Relaxed structures from a DFT study of interstitial H at the Σ3 (112)[1-10] symmetric tilt grain boundary in CsCl-type RuAl

They can include metastable forms and reference structures, such as a clean host or a free molecule. Learned potentials proposed many of the starting structures, and made any amorphous part.

A bicrystal and its third vector (Al88HRu88), relaxed in r2SCAN:
177
Lattice="8.4373 5.1668 0 -8.4373 5.1668 0 0 0 27.089" pbc="T T T"
Al 1.054 0.949 0
Ru -3.165 3.515 0
Ru 1.054 3.514 0
Ru 5.272 3.515 0
Al -3.165 6.117 0
Al 1.054 6.116 0
Al 5.273 6.117 0
Ru 1.054 8.681 0
Ru -5.274 5.133 1.255
Ru -1.056 5.133 1.255
Ru 3.163 5.133 1.255
Ru 7.382 5.133 1.255
Al -1.055 2.571 1.362
Al 3.163 2.571 1.362
Al -1.056 7.737 1.362
Al 3.163 7.737 1.362
Ru 1.054 1.679 2.455
Al -3.165 4.268 2.518
Al 1.054 4.268 2.517
Al 5.273 4.268 2.518
Ru -3.165 6.845 2.455
Ru 1.054 6.846 2.455
Ru 5.273 6.845 2.455
Al 1.054 9.434 2.517
Al -1.056 0.876 3.745
Ru -5.274 3.453 3.737
Ru -1.055 3.454 3.737
Ru 3.163 3.454 3.737
Al -5.274 6.043 3.745
Al -1.056 6.043 3.746
Al 3.163 6.043 3.746
Ru -1.055 8.62 3.737
Al -3.165 2.572 4.921
Al 1.054 2.571 4.921
Ru -7.383 5.162 4.93
Ru -3.165 5.163 4.932
Ru 1.054 5.163 4.931
Ru 5.273 5.163 4.932
Al -3.164 7.738 4.921
Al 1.054 7.738 4.921
Ru -1.056 1.739 6.168
Al -5.274 4.323 6.168
Al -1.056 4.324 6.17
Al 3.164 4.323 6.17
Ru -5.274 6.906 6.167
Ru -1.055 6.905 6.168
Ru 3.163 6.905 6.168
Al -1.055 9.49 6.169
Al 1.054 0.849 7.36
Ru -3.165 3.434 7.367
Ru 1.054 3.436 7.366
Ru 5.273 3.435 7.367
Al -3.164 6.017 7.364
Al 1.054 6.017 7.366
Al 5.272 6.017 7.365
Ru 1.054 8.6 7.366
Al -1.057 2.603 8.612
Al 3.164 2.603 8.613
Ru -5.273 5.177 8.599
Ru -1.056 5.179 8.603
Ru 3.165 5.178 8.604
Ru 7.38 5.179 8.601
Al -1.056 7.769 8.615
Al 3.164 7.768 8.615
Ru 1.054 1.722 9.785
Al -3.167 4.296 9.787
Al 1.054 4.301 9.788
Al 5.274 4.296 9.788
Ru -3.166 6.884 9.798
Ru 1.054 6.885 9.799
Ru 5.275 6.883 9.8
Al 1.055 9.459 9.781
Al -1.057 0.91 11.023
Al -5.271 6.072 11.015
Al -1.057 6.076 11.023
Al 3.166 6.072 11.022
Ru -5.265 3.488 11.08
Ru -1.065 3.503 11.076
Ru 3.169 3.498 11.081
Ru -1.063 8.66 11.079
Al 1.043 2.638 12.13
Al -3.163 2.598 12.183
Ru -7.388 5.192 12.214
Al -3.16 7.767 12.177
Al 1.054 7.771 12.178
Ru -3.168 5.204 12.289
Ru 1.055 5.214 12.283
Ru 5.279 5.203 12.291
H 1.42 1.224 13.544
Ru -1.056 1.678 13.544
Al -5.301 4.22 13.544
Al -1.05 4.232 13.544
Al 3.159 4.227 13.544
Ru -5.268 6.827 13.544
Ru -1.052 6.833 13.544
Ru 3.163 6.824 13.544
Al -1.014 9.409 13.544
Ru -3.168 5.204 14.8
Ru 1.054 5.214 14.805
Ru 5.279 5.203 14.797
Al -3.163 2.598 14.905
Ru -7.388 5.192 14.874
Al -3.16 7.767 14.911
Al 1.054 7.771 14.91
Al 1.043 2.638 14.958
Ru -5.265 3.488 16.008
Ru -1.065 3.503 16.012
Ru 3.169 3.498 16.007
Ru -1.063 8.66 16.009
Al -1.057 0.909 16.066
Al -5.271 6.072 16.073
Al -1.057 6.075 16.066
Al 3.166 6.072 16.066
Ru 1.054 1.722 17.303
Al -3.167 4.296 17.301
Al 1.054 4.301 17.3
Al 5.274 4.296 17.3
Ru -3.166 6.884 17.29
Ru 1.054 6.885 17.289
Ru 5.275 6.883 17.288
Al 1.055 9.459 17.307
Al -1.057 2.603 18.476
Al 3.164 2.603 18.475
Ru -5.273 5.177 18.489
Ru -1.056 5.179 18.485
Ru 3.164 5.178 18.484
Ru 7.38 5.179 18.487
Al -1.056 7.769 18.473
Al 3.164 7.768 18.473
Al 1.054 0.849 19.728
Ru -3.165 3.434 19.721
Ru 1.054 3.436 19.722
Ru 5.273 3.435 19.721
Al -3.164 6.017 19.724
Al 1.054 6.017 19.722
Al 5.272 6.017 19.723
Ru 1.054 8.6 19.722
Ru -1.056 1.739 20.921
Al -5.274 4.323 20.92
Al -1.056 4.324 20.918
Al 3.163 4.323 20.918
Ru -5.274 6.906 20.921
Ru -1.055 6.905 20.92
Ru 3.163 6.905 20.92
Al -1.055 9.49 20.919
Al -3.165 2.572 22.167
Al 1.054 2.571 22.168
Ru -7.383 5.162 22.158
Ru -3.165 5.163 22.156
Ru 1.054 5.163 22.157
Ru 5.273 5.162 22.156
Al -3.164 7.738 22.167
Al 1.054 7.738 22.167
Al -1.056 0.876 23.343
Al -5.274 6.043 23.343
Al -1.056 6.043 23.343
Al 3.163 6.043 23.343
Ru -5.274 3.453 23.351
Ru -1.055 3.454 23.351
Ru 3.163 3.454 23.351
Ru -1.055 8.62 23.351
Ru 1.054 1.679 24.633
Al -3.165 4.268 24.57
Al 1.054 4.268 24.571
Al 5.273 4.268 24.57
Ru -3.165 6.845 24.633
Ru 1.054 6.846 24.633
Ru 5.273 6.845 24.633
Al 1.054 9.434 24.571
Al -1.055 2.571 25.726
Al 3.163 2.571 25.726
Al -1.056 7.737 25.726
Al 3.163 7.737 25.726
Ru -5.274 5.133 25.833
Ru -1.056 5.133 25.833
Ru 3.163 5.133 25.833
Ru 7.382 5.133 25.833

A bicrystal and its third vector (Al44HRu44), relaxed in r2SCAN:
89
Lattice="4.2186 5.1668 0 -4.2186 5.1668 0 0 0.0001 27.101" pbc="T T T"
Ru 1.054 3.515 0.001
Al -3.165 6.118 0.001
Al 1.054 6.118 0.001
Ru 1.054 8.682 0.001
Ru -1.056 5.136 1.256
Ru 3.164 5.136 1.256
Al -1.055 2.573 1.362
Al -1.056 7.74 1.363
Ru 1.054 1.679 2.456
Al -3.165 4.267 2.517
Al 1.054 4.268 2.517
Ru 1.054 6.846 2.456
Ru -1.055 3.454 3.739
Al -1.055 6.043 3.746
Al 3.163 6.043 3.746
Ru -1.056 8.621 3.738
Al 1.054 2.57 4.92
Ru -3.165 5.161 4.929
Ru 1.054 5.161 4.932
Al 1.054 7.737 4.921
Ru -1.055 1.738 6.169
Al -1.056 4.323 6.17
Al 3.163 4.323 6.171
Ru -1.055 6.905 6.169
Ru 1.054 3.431 7.367
Al -3.165 6.012 7.359
Al 1.054 6.015 7.365
Ru 1.053 8.598 7.366
Al -1.057 2.6 8.614
Ru -1.054 5.176 8.602
Ru 3.161 5.176 8.603
Al -1.054 7.766 8.616
Ru 1.054 1.713 9.785
Al -3.166 4.289 9.78
Al 1.054 4.295 9.787
Ru 1.055 6.88 9.8
Al -1.05 6.071 11.022
Al 3.161 6.072 11.028
Ru -1.057 3.494 11.075
Ru -1.056 8.658 11.079
Al 1.045 2.631 12.136
Ru -3.17 5.186 12.226
Al 1.058 7.76 12.186
Ru 1.057 5.2 12.293
Ru -1.055 1.671 13.552
Al -1.072 4.221 13.552
Al 3.194 4.239 13.552
H -2.795 6.391 13.553
Ru -1.048 6.826 13.552
Ru 1.057 5.199 14.811
Ru -3.17 5.185 14.878
Al 1.058 7.76 14.917
Al 1.045 2.63 14.968
Ru -1.057 3.494 16.029
Ru -1.056 8.658 16.024
Al -1.05 6.071 16.082
Al 3.16 6.072 16.075
Ru 1.054 1.713 17.318
Al -3.166 4.289 17.324
Al 1.054 4.295 17.316
Ru 1.055 6.879 17.303
Al -1.057 2.6 18.49
Ru -1.054 5.176 18.502
Ru 3.161 5.176 18.501
Al -1.054 7.766 18.488
Ru 1.054 3.431 19.737
Al -3.165 6.012 19.745
Al 1.054 6.015 19.738
Ru 1.053 8.598 19.738
Ru -1.055 1.738 20.935
Al -1.056 4.323 20.933
Al 3.163 4.323 20.933
Ru -1.056 6.905 20.935
Al 1.054 2.57 22.184
Ru -3.165 5.161 22.174
Ru 1.054 5.161 22.172
Al 1.054 7.737 22.183
Ru -1.055 3.454 23.365
Al -1.055 6.043 23.358
Al 3.163 6.043 23.358
Ru -1.056 8.621 23.365
Ru 1.054 1.678 24.647
Al -3.165 4.267 24.587
Al 1.054 4.268 24.586
Ru 1.054 6.846 24.647
Al -1.055 2.573 25.741
Al -1.056 7.739 25.741
Ru -1.056 5.136 25.848
Ru 3.163 5.136 25.848

A bicrystal and its third vector (Al22HRu22), relaxed in r2SCAN:
45
Lattice="4.2186 0 0 0 5.1668 0.0001 0 0.0007 27.1472" pbc="T T T"
Al 1.054 0.947 0
Ru 1.054 3.512 0
Ru 3.163 5.136 1.256
Al 3.163 2.574 1.361
Ru 1.053 1.681 2.454
Al 1.054 4.269 2.516
Al 3.163 0.88 3.745
Ru 3.163 3.456 3.738
Al 1.053 2.572 4.918
Ru 1.053 5.163 4.93
Ru 3.163 1.742 6.17
Al 3.162 4.326 6.169
Al 1.053 0.85 7.359
Ru 1.053 3.434 7.366
Ru 3.161 0.014 8.6
Al 3.163 2.604 8.617
Ru 1.054 1.712 9.788
Al 1.052 4.292 9.78
Al 3.165 0.912 11.033
Ru 3.16 3.497 11.078
Ru 1.051 0.025 12.236
Al 1.048 2.629 12.15
H 1.424 1.206 13.574
Ru 3.166 1.679 13.574
Al 3.179 4.245 13.574
Ru 1.051 0.024 14.911
Al 1.047 2.628 14.997
Al 3.165 0.911 16.115
Ru 3.16 3.497 16.069
Ru 1.054 1.711 17.36
Al 1.052 4.291 17.368
Ru 3.161 0.012 18.547
Al 3.163 2.603 18.53
Al 1.053 0.849 19.789
Ru 1.053 3.433 19.782
Ru 3.163 1.741 20.978
Al 3.163 4.325 20.979
Al 1.053 2.57 22.229
Ru 1.053 5.162 22.218
Al 3.163 0.878 23.402
Ru 3.163 3.455 23.41
Al 1.054 4.268 24.631
Ru 1.053 1.68 24.694
Al 3.163 2.572 25.786
Ru 3.163 5.135 25.891
